Relaxed surfaces of Ta2Au (P42/mnm)

Miller indices refer to the conventional cell with roughly a = 10.1 Å, c = 5.2 Å. A slab's termination, or an adsorbate's site, needn't be the most stable one. Unless it was free, the lattice is the bulk crystal's, which may come from another functional.

A (210) slab (30 Au and 60 Ta atoms), relaxed in r2SCAN with the first 41 atoms held:
90
Lattice="5.2003 0 0 0 22.4875 0 0 0 29.2667" pbc="T T F"
Ta 1.3 13.71 11.839
Ta 3.9 13.71 11.839
Ta 2.6 6.484 11.948
Ta 2.6 21.487 11.914
Ta 0 0.897 12.017
Ta 0 10.774 12.424
Au 0 20.682 12.638
Au 2.6 1.621 12.822
Au 2.6 9.126 12.794
Ta 2.6 16.582 12.796
Ta 0 8.064 13.003
Au 0 17.99 13.265
Ta 0 5.428 13.527
Au 2.6 4.366 13.737
Au 2.6 11.871 13.709
Ta 2.6 19.398 13.735
Au 0 15.298 13.893
Ta 0 2.718 14.106
Ta 0 12.595 14.514
Ta 2.6 7.008 14.583
Ta 2.6 14.493 14.617
Ta 1.3 22.27 14.692
Ta 3.9 22.27 14.692
Ta 1.3 9.817 15.296
Ta 3.9 9.817 15.296
Au 0 19.767 15.383
Au 2.6 2.249 15.514
Au 0 7.218 15.645
Ta 1.3 17.168 15.732
Ta 3.9 17.168 15.732
Ta 1.3 4.715 16.336
Ta 3.9 4.715 16.336
Ta 2.6 12.492 16.411
Ta 2.6 19.977 16.445
Ta 0 14.39 16.514
Ta 0 1.779 16.922
Au 0 11.687 17.135
Au 2.6 0.131 17.292
Ta 2.6 7.587 17.294
Au 2.6 15.114 17.319
Ta 0 21.557 17.501
Ta 2.6 15.495 7.619
Au 2.6 18.131 8.263
Ta 0 19.585 8.343
Ta 0 16.958 8.531
Ta 2.6 3.2 8.75
Au 0 4.476 8.758
Ta 0 14.418 9.037
Au 2.6 13.305 9.147
Au 2.6 20.769 9.147
Au 0 1.809 9.347
Ta 2.6 5.728 9.454
Ta 0 11.784 9.91
Ta 0 21.601 10.017
Ta 2.6 0.94 10.1
Ta 2.6 15.96 10.121
Ta 1.293 8.77 10.34
Ta 3.907 8.77 10.34
Au 0 6.336 10.739
Au 2.6 11.186 10.806
Ta 1.303 18.786 10.839
Ta 3.898 18.786 10.839
Au 0 16.2 11.172
Ta 1.305 3.683 11.281
Ta 3.895 3.683 11.281
Au 0 9.048 17.729
Ta 0 18.845 18.043
Au 2.6 17.806 18.133
Au 2.6 2.862 18.19
Au 0 6.326 18.342
Ta 2.6 10.425 18.317
Ta 0 16.08 18.768
Ta 0 3.667 19.055
Ta 2.6 5.472 19.09
Ta 1.296 13.282 19.132
Ta 3.904 13.282 19.132
Ta 2.6 20.487 19.179
Ta 1.299 0.779 19.723
Ta 3.901 0.779 19.723
Au 0 10.827 19.907
Ta 1.312 8.198 20.082
Ta 3.888 8.198 20.082
Au 2.6 15.639 20.13
Au 0 20.739 20.222
Ta 1.299 18.159 20.559
Ta 3.901 18.159 20.559
Ta 2.6 3.454 20.871
Ta 0 5.551 21.004
Au 0 2.632 21.531
Au 2.6 6.242 21.723

A (310) slab (40 Au and 80 Ta atoms), relaxed in r2SCAN with the first 43 atoms held:
120
Lattice="5.2003 0 0 0 31.8021 0 0 0 27.4562" pbc="T T F"
Ta 1.3 2.018 11.628
Ta 3.9 2.018 11.628
Ta 2.6 29.095 11.64
Au 0 4.64 11.65
Ta 2.6 24.114 11.819
Ta 0 30.959 12.01
Au 2.6 19.322 12.057
Ta 2.6 14.384 12.235
Au 0 28.196 12.243
Au 2.6 9.541 12.483
Au 0 25.442 12.483
Ta 2.6 4.697 12.732
Au 0 22.688 12.723
Au 2.6 31.562 12.909
Ta 0 19.925 12.956
Ta 2.6 26.769 13.147
Au 0 14.441 13.316
Ta 1.3 17.064 13.338
Ta 3.9 17.064 13.338
Ta 2.6 21.788 13.327
Ta 1.3 11.866 13.646
Ta 3.9 11.866 13.646
Ta 0 8.877 13.81
Au 2.6 7.193 13.943
Ta 0 6.112 14
Ta 0 3.429 14.146
Au 2.6 2.347 14.203
Ta 0 0.664 14.336
Ta 1.3 29.477 14.501
Ta 3.9 29.477 14.501
Ta 2.6 19.554 14.82
Ta 1.3 24.279 14.808
Ta 3.9 24.279 14.808
Au 0 26.902 14.831
Ta 2.6 14.574 15
Au 2.6 9.781 15.237
Ta 0 21.418 15.19
Ta 2.6 4.843 15.415
Au 0 18.655 15.423
Au 2.6 0 15.663
Au 0 15.901 15.663
Au 0 13.147 15.904
Ta 2.6 26.959 15.912
Au 2.6 26.254 7.613
Ta 0 25.135 7.739
Au 2.6 21.341 7.782
Ta 0 22.396 7.889
Ta 0 27.691 7.855
Au 0 14.163 8.338
Ta 1.262 16.719 8.349
Ta 3.938 16.719 8.349
Ta 0 19.717 8.304
Ta 2.6 6.813 8.722
Ta 1.241 11.621 8.66
Ta 3.959 11.621 8.66
Au 2.6 28.783 8.819
Ta 2.6 23.801 8.858
Au 0 5.916 8.975
Ta 0 8.76 8.963
Ta 2.6 1.905 9.081
Au 2.6 19.014 9.148
Au 0 3.162 9.233
Au 0 0.441 9.49
Ta 2.6 14.235 9.466
Au 2.6 9.386 9.569
Ta 0 29.468 9.773
Ta 2.6 4.464 10.114
Ta 2.6 31.274 10.111
Au 0 23.958 10.17
Ta 1.302 26.536 10.211
Ta 3.898 26.536 10.211
Ta 1.297 21.421 10.452
Ta 3.904 21.421 10.452
Ta 0 18.479 10.693
Ta 0 15.647 10.782
Au 2.6 16.745 10.845
Ta 0 12.946 10.943
Au 2.6 11.885 11.109
Ta 1.309 7.207 11.238
Ta 3.892 7.207 11.238
Ta 0 10.152 11.257
Au 2.6 22.026 16.102
Ta 0 10.419 16.18
Ta 2.6 17.22 16.328
Au 0 4.881 16.523
Ta 1.303 7.513 16.521
Ta 3.897 7.513 16.521
Ta 2.6 12.23 16.506
Ta 1.309 2.317 16.913
Ta 3.891 2.317 16.913
Ta 0 31.147 16.897
Au 2.6 29.439 17.03
Ta 0 28.343 17.215
Au 2.6 24.564 17.278
Ta 0 25.584 17.339
Ta 1.322 19.896 17.633
Ta 3.878 19.896 17.633
Ta 0 22.757 17.663
Ta 1.336 14.856 17.876
Ta 3.865 14.856 17.876
Ta 2.6 5.078 18.035
Ta 2.6 10.028 18.025
Au 0 17.404 18.285
Ta 0 11.892 18.404
Au 2.6 0.118 18.582
Au 0 9.119 18.673
Ta 2.6 27.081 18.687
Au 0 6.389 18.917
Ta 2.6 17.411 18.936
Au 2.6 22.119 18.948
Ta 2.6 7.63 19.082
Ta 0 0.756 19.177
Au 0 3.613 19.177
Au 2.6 12.69 19.198
Ta 2.6 2.704 19.418
Ta 1.245 29.672 19.482
Ta 3.956 29.672 19.482
Ta 1.3 24.547 19.726
Ta 3.901 24.547 19.726
Au 0 27.099 19.802

A (221) slab (40 Au and 80 Ta atoms), relaxed in r2SCAN with the first 41 atoms held:
120
Lattice="14.2223 0 0 7.1112 12.5993 0 0 0 26.7513" pbc="T T F"
Au 11.867 7.769 11.635
Au 16.578 7.769 11.635
Ta 7.111 7.748 11.666
Ta 14.222 6.045 11.853
Au 7.111 10.732 11.908
Ta 12.738 10.732 11.908
Ta 15.706 10.732 11.908
Ta 7.111 2.82 11.963
Au 4.755 1.096 12.181
Au 9.467 1.096 12.181
Ta 14.222 1.117 12.151
Ta 9.711 11.805 12.642
Ta 18.734 11.805 12.642
Ta 4.723 6.954 12.827
Ta 9.499 6.954 12.827
Ta 4.221 3.774 12.872
Ta 10.002 3.774 12.872
Au 12.776 3.755 12.898
Au 15.669 3.755 12.898
Ta 14.222 8.191 13.32
Au 7.111 0.279 13.376
Ta 7.111 4.966 13.431
Ta 11.834 6.203 13.925
Ta 16.611 6.203 13.925
Au 5.665 9.402 13.853
Au 8.558 9.402 13.853
Ta 11.332 9.384 13.88
Ta 17.113 9.384 13.88
Ta 2.6 1.353 14.11
Ta 11.623 1.353 14.11
Ta 7.111 12.041 14.601
Au 11.867 12.062 14.57
Au 16.578 12.062 14.57
Ta 5.627 2.426 14.843
Ta 8.595 2.426 14.843
Au 14.222 2.426 14.843
Ta 14.222 10.338 14.788
Ta 7.111 7.112 14.898
Au 4.755 5.389 15.117
Au 9.467 5.389 15.117
Ta 14.222 5.41 15.086
Au 14.222 4.757 7.687
Ta 7.111 11.846 7.696
Ta 2.725 0.746 8.092
Ta 11.497 0.746 8.092
Au 5.686 0.863 8.069
Au 8.537 0.863 8.069
Ta 9.571 10.426 8.241
Ta 18.874 10.426 8.241
Au 2.306 3.474 8.537
Au 11.916 3.474 8.537
Ta 4.524 5.063 8.492
Ta 9.698 5.063 8.492
Au 7.111 6.534 8.85
Ta 7.111 3.45 8.941
Ta 14.222 1.669 8.959
Au 11.823 9.24 9.123
Au 16.621 9.24 9.123
Ta 12.699 6.453 9.164
Ta 15.745 6.453 9.164
Ta 7.111 9.45 9.342
Ta 14.222 11.041 9.29
Ta 4.547 7.445 9.642
Ta 9.675 7.445 9.642
Ta 4.718 2.674 9.842
Ta 9.505 2.674 9.842
Ta 11.288 12.013 9.916
Ta 17.157 12.013 9.916
Au 8.522 12.127 10.126
Au 19.922 12.127 10.126
Ta 14.222 3.918 10.339
Au 14.222 8.542 10.305
Ta 7.111 0.63 10.557
Ta 2.379 1.951 10.935
Ta 11.844 1.951 10.935
Ta 2.918 5.068 10.91
Ta 11.304 5.068 10.91
Au 5.713 5.146 10.973
Au 8.509 5.146 10.973
Ta 9.694 9.626 11.091
Ta 18.751 9.626 11.091
Ta 2.582 3.536 15.662
Ta 11.641 3.536 15.662
Au 12.829 8.015 15.778
Au 15.616 8.015 15.778
Ta 10.032 8.081 15.846
Ta 18.413 8.081 15.846
Ta 9.485 11.218 15.81
Ta 18.959 11.218 15.81
Ta 14.222 12.527 16.198
Au 7.111 4.615 16.448
Ta 7.111 9.188 16.452
Au 1.413 1.04 16.624
Au 12.809 1.04 16.624
Ta 4.178 1.149 16.835
Ta 10.044 1.149 16.835
Ta 11.812 10.477 16.925
Ta 16.633 10.477 16.925
Ta 11.652 5.726 17.099
Ta 16.793 5.726 17.099
Ta 14.222 3.703 17.414
Ta 7.111 2.121 17.459
Ta 5.693 6.798 17.547
Ta 8.529 6.798 17.547
Au 4.705 3.933 17.633
Au 9.517 3.933 17.633
Ta 14.222 9.708 17.809
Ta 7.111 11.498 17.75
Au 14.222 6.617 17.9
Au 9.305 9.621 18.172
Au 19.14 9.621 18.172
Ta 11.63 8.106 18.257
Ta 16.814 8.106 18.257
Ta 2.464 2.715 18.509
Ta 11.758 2.715 18.509
Ta 9.84 12.376 18.641
Ta 18.605 12.376 18.641
Au 12.794 12.291 18.683
Au 15.651 12.291 18.683
Ta 14.222 1.302 19.049

A (111) slab (30 Au and 60 Ta atoms), relaxed in r2SCAN with the first 30 atoms held:
90
Lattice="11.3217 0 0 2.3886 11.0669 0 0 0 27.0076" pbc="T T F"
Au 11.322 9.139 11.648
Ta 13.552 10.939 12.133
Ta 10.443 4.715 12.337
Ta 6.812 9.213 12.337
Au 2.701 0.321 12.356
Au 0.884 2.573 12.356
Au 8.362 0.638 12.502
Ta 5.399 4.358 12.524
Au 2.388 8.039 12.502
Ta 5.502 1.1 12.697
Ta 2.236 5.146 12.697
Ta 7.897 6.375 13.261
Ta 7.782 3.212 13.354
Ta 4.782 6.929 13.354
Au 3.272 2.641 13.746
Ta 11.059 7.02 13.746
Ta 9.195 9.329 13.746
Ta 10.084 2.07 14.139
Ta 4.151 9.42 14.139
Ta 12.358 9.975 14.231
Ta 4.308 0.136 14.796
Ta 1.042 4.182 14.796
Ta 1.146 0.925 14.969
Au 9.504 4.644 14.991
Au 6.545 8.31 14.991
Au 5.661 2.71 15.137
Au 3.843 4.961 15.137
Ta 7.423 0.568 15.156
Ta 2.121 7.136 15.156
Ta 6.703 5.411 15.36
Au 13.31 10.744 7.88
Au 5.205 2.293 8.118
Au 3.34 4.604 8.118
Ta 6.636 0.043 8.336
Ta 2.47 1.993 8.255
Au 10.792 2.528 8.33
Ta 1.442 6.477 8.336
Au 4.748 10.016 8.33
Ta 8.074 3.026 8.565
Ta 7.812 6.306 8.616
Ta 4.661 7.254 8.565
Ta 10.298 8.312 8.973
Ta 10.143 5.236 9.11
Ta 7.258 8.81 9.11
Au 5.701 4.602 9.507
Ta 8.984 0.211 9.655
Ta 2.102 8.737 9.655
Ta 4.201 0.272 9.9
Ta 1.152 4.049 9.9
Ta 1.007 0.813 10.003
Ta 6.708 2.027 10.547
Ta 3.396 6.129 10.547
Ta 3.465 2.797 10.827
Ta 9.798 2.507 10.94
Au 11.846 6.579 10.912
Ta 4.518 9.048 10.94
Au 8.93 10.191 10.912
Au 8.046 4.636 10.979
Au 6.229 6.886 10.979
Ta 9.092 7.339 11.141
Au 8.936 7.213 15.817
Ta 11.159 9.008 16.354
Au 9.822 0.642 16.512
Au 2.7 9.466 16.512
Ta 8.075 2.775 16.555
Au 11.315 6.163 16.584
Ta 4.417 7.308 16.555
Au 8.411 9.76 16.584
Ta 3.08 2.487 16.677
Ta 11.131 3.275 16.959
Ta 5.55 10.19 16.959
Ta 5.574 4.499 17.479
Ta 5.385 1.227 17.592
Ta 2.336 5.005 17.592
Ta 8.765 5.111 17.82
Ta 6.845 7.49 17.82
Au 0.849 0.686 17.97
Ta 7.72 0.056 18.378
Ta 1.683 7.534 18.378
Ta 9.909 7.998 18.495
Ta 9.768 2.276 18.937
Ta 4.285 9.068 18.937
Ta 12.439 10.041 18.87
Au 7.046 2.836 19.13
Ta 11.194 5.226 19.144
Au 4.259 6.289 19.13
Ta 7.47 9.84 19.144
Ta 4.081 3.294 19.233
Au 3.203 0.672 19.382
Au 1.332 2.989 19.382

A (301) slab (40 Au and 80 Ta atoms), relaxed in r2SCAN:
120
Lattice="10.0567 0 0 0 18.5615 0 0 0 25.5733" pbc="T T F"
Ta 5.414 5.368 7.758
Au 5.91 8.083 7.841
Ta 9.671 14.648 7.758
Au 9.175 17.363 7.841
Ta 6.118 2.028 7.863
Ta 8.967 11.309 7.863
Ta 8.216 6.368 8.043
Ta 6.869 15.649 8.043
Au 2.732 4.808 8.074
Au 2.296 14.089 8.074
Ta 3.384 9.063 8.198
Ta 1.644 18.343 8.198
Ta 8.885 1.595 8.263
Ta 6.2 10.876 8.263
Au 0.104 4.428 8.537
Au 4.924 13.709 8.537
Au 4.162 0.693 8.871
Au 0.866 9.974 8.871
Au 7.519 3.965 8.969
Au 7.566 13.246 8.969
Ta 0.987 7.157 9.214
Ta 8.296 8.663 9.167
Ta 4.041 16.438 9.214
Ta 6.789 17.944 9.167
Ta 1.802 2.195 9.376
Ta 3.226 11.476 9.376
Ta 4.724 3.574 9.615
Ta 3.73 6.806 9.621
Ta 0.305 12.854 9.615
Ta 1.298 16.087 9.621
Ta 6.365 6.371 10.2
Ta 8.72 15.652 10.2
Ta 9.727 0.157 10.265
Ta 5.358 9.438 10.265
Ta 6.859 1.553 10.54
Ta 8.226 10.834 10.54
Au 9.415 2.957 10.833
Ta 1.861 4.404 10.785
Au 5.67 12.238 10.833
Ta 3.168 13.685 10.785
Ta 9.096 6.043 10.901
Ta 5.989 15.324 10.901
Au 2.648 9.107 10.954
Au 2.38 18.387 10.954
Au 10.05 8.869 11.448
Au 5.036 18.15 11.448
Ta 3.965 2.233 11.887
Ta 6.886 3.818 11.868
Au 4.387 5.292 11.887
Au 7.367 8.364 11.933
Ta 1.064 11.513 11.887
Ta 8.2 13.099 11.868
Au 0.641 14.573 11.887
Au 7.718 17.644 11.933
Ta 1.827 6.646 12.158
Ta 3.201 15.926 12.158
Ta 1.296 1.851 12.485
Ta 4.692 8.019 12.451
Ta 3.733 11.131 12.485
Ta 0.336 17.3 12.451
Ta 8.761 1.442 13.088
Ta 9.721 4.554 13.122
Ta 6.324 10.723 13.088
Ta 5.364 13.835 13.122
Ta 6.856 5.928 13.415
Ta 8.229 15.209 13.415
Au 2.339 4.21 13.641
Au 2.689 13.491 13.641
Ta 6.092 1.06 13.686
Au 9.415 7.282 13.686
Ta 1.857 8.755 13.705
Ta 8.993 10.341 13.686
Au 5.67 16.562 13.686
Ta 3.171 18.036 13.705
Au 5.021 3.705 14.125
Au 0.007 12.986 14.125
Au 7.677 3.467 14.619
Au 7.408 12.748 14.619
Au 0.642 0.336 14.74
Ta 4.068 6.53 14.672
Au 4.386 9.616 14.74
Ta 0.961 15.811 14.672
Ta 6.889 8.17 14.789
Ta 8.196 17.45 14.789
Ta 3.197 1.74 15.034
Ta 1.831 11.021 15.034
Ta 0.33 3.135 15.308
Ta 4.698 12.416 15.308
Ta 1.337 6.203 15.374
Ta 3.691 15.483 15.374
Ta 8.759 5.767 15.952
Ta 9.752 9 15.958
Ta 6.327 15.048 15.952
Ta 5.333 18.281 15.958
Ta 8.255 1.098 16.197
Ta 6.83 10.379 16.197
Ta 3.268 3.911 16.406
Ta 6.016 5.416 16.359
Ta 1.76 13.191 16.406
Ta 9.069 14.697 16.359
Au 2.491 8.609 16.605
Au 2.538 17.889 16.605
Au 5.895 2.6 16.702
Au 9.19 11.88 16.702
Au 5.133 8.146 17.036
Au 9.952 17.427 17.036
Ta 1.171 1.698 17.31
Ta 3.857 10.978 17.31
Ta 8.412 3.511 17.376
Ta 6.673 12.792 17.376
Ta 3.188 6.205 17.53
Au 7.76 7.765 17.499
Ta 1.841 15.486 17.53
Au 7.325 17.046 17.499
Ta 3.938 1.265 17.711
Au 0.882 4.491 17.732
Ta 1.09 10.546 17.711
Au 4.147 13.772 17.732
Ta 0.386 7.206 17.816
Ta 4.643 16.487 17.816

A (201) slab (30 Au and 60 Ta atoms), relaxed in r2SCAN with the first 34 atoms held:
90
Lattice="10.0567 0 0 0 14.4676 0 0 0 25.6191" pbc="T T F"
Ta 1.296 11.219 10.81
Au 4.385 0.243 10.939
Au 0 3.738 11.065
Au 5.671 7.234 11.19
Ta 8.761 10.725 11.32
Ta 1.838 1.526 11.483
Au 7.368 3.292 11.527
Ta 3.19 8.76 11.483
Ta 6.078 10.243 11.819
Ta 9.702 13.742 11.941
Ta 4.673 2.838 11.996
Ta 1.049 6.337 12.118
Au 2.34 13.288 12.41
Ta 6.867 0.586 12.454
Ta 8.218 7.82 12.455
Ta 3.733 5.855 12.617
Au 0.643 9.346 12.747
Au 5.028 12.842 12.872
Au 9.414 1.869 12.998
Ta 6.324 5.361 13.128
Ta 1.838 3.395 13.29
Ta 3.19 10.629 13.29
Au 7.717 12.395 13.334
Ta 9.007 4.878 13.627
Ta 5.384 8.378 13.748
Ta 0.355 11.941 13.804
Ta 3.979 0.973 13.925
Au 2.689 7.924 14.218
Ta 6.867 2.456 14.262
Ta 8.218 9.689 14.262
Ta 1.296 0.49 14.424
Au 4.385 3.981 14.554
Au 0 7.477 14.68
Au 5.671 10.973 14.805
Au 5.845 3.647 7.552
Au 10.031 0.485 7.721
Ta 3.345 4.644 8.021
Au 1.96 8.562 7.958
Au 7.215 13.952 8.031
Ta 8.869 6.916 8.147
Ta 2.582 11.236 8.428
Ta 4.459 13.656 8.371
Ta 6.187 6.517 8.468
Ta 9.822 10.164 8.668
Ta 1.102 2.648 8.773
Ta 8.266 3.912 8.784
Au 0.833 5.432 8.81
Ta 3.657 2.047 8.978
Ta 6.477 11.292 9.025
Au 4.661 9.16 9.09
Au 9.376 12.705 9.325
Ta 6.282 1.647 9.478
Ta 1.94 13.955 9.485
Au 7.522 8.802 9.581
Ta 3.233 6.757 9.692
Ta 8.987 1.224 10.122
Ta 5.361 4.615 10.094
Ta 0.332 8.096 10.18
Ta 4.067 11.842 10.475
Ta 8.219 5.915 10.564
Au 2.662 4.169 10.702
Ta 6.887 13.168 10.67
Ta 8.723 0.037 14.953
Au 7.399 7.048 15.046
Ta 3.152 12.514 15.07
Ta 1.845 5.308 15.189
Ta 5.966 13.828 15.299
Ta 9.727 3.122 15.582
Ta 4.697 6.592 15.638
Ta 1.008 10.017 15.658
Ta 6.835 4.459 16.064
Au 2.529 2.435 16.165
Ta 8.162 11.692 16.198
Ta 3.767 9.564 16.26
Au 0.616 12.885 16.437
Au 5.393 2.047 16.655
Ta 3.539 14.407 16.704
Ta 6.407 9.168 16.76
Au 9.253 5.851 16.935
Ta 1.785 7.35 16.944
Ta 8.972 8.715 16.952
Ta 0.249 1.003 17.056
Ta 3.879 4.704 17.274
Ta 7.488 14.384 17.343
Ta 5.635 11.982 17.38
Ta 1.181 4.309 17.6
Ta 6.731 6.591 17.701
Au 2.873 11.747 17.694
Au 8.089 2.605 17.772
Au 4.217 7.552 18.178
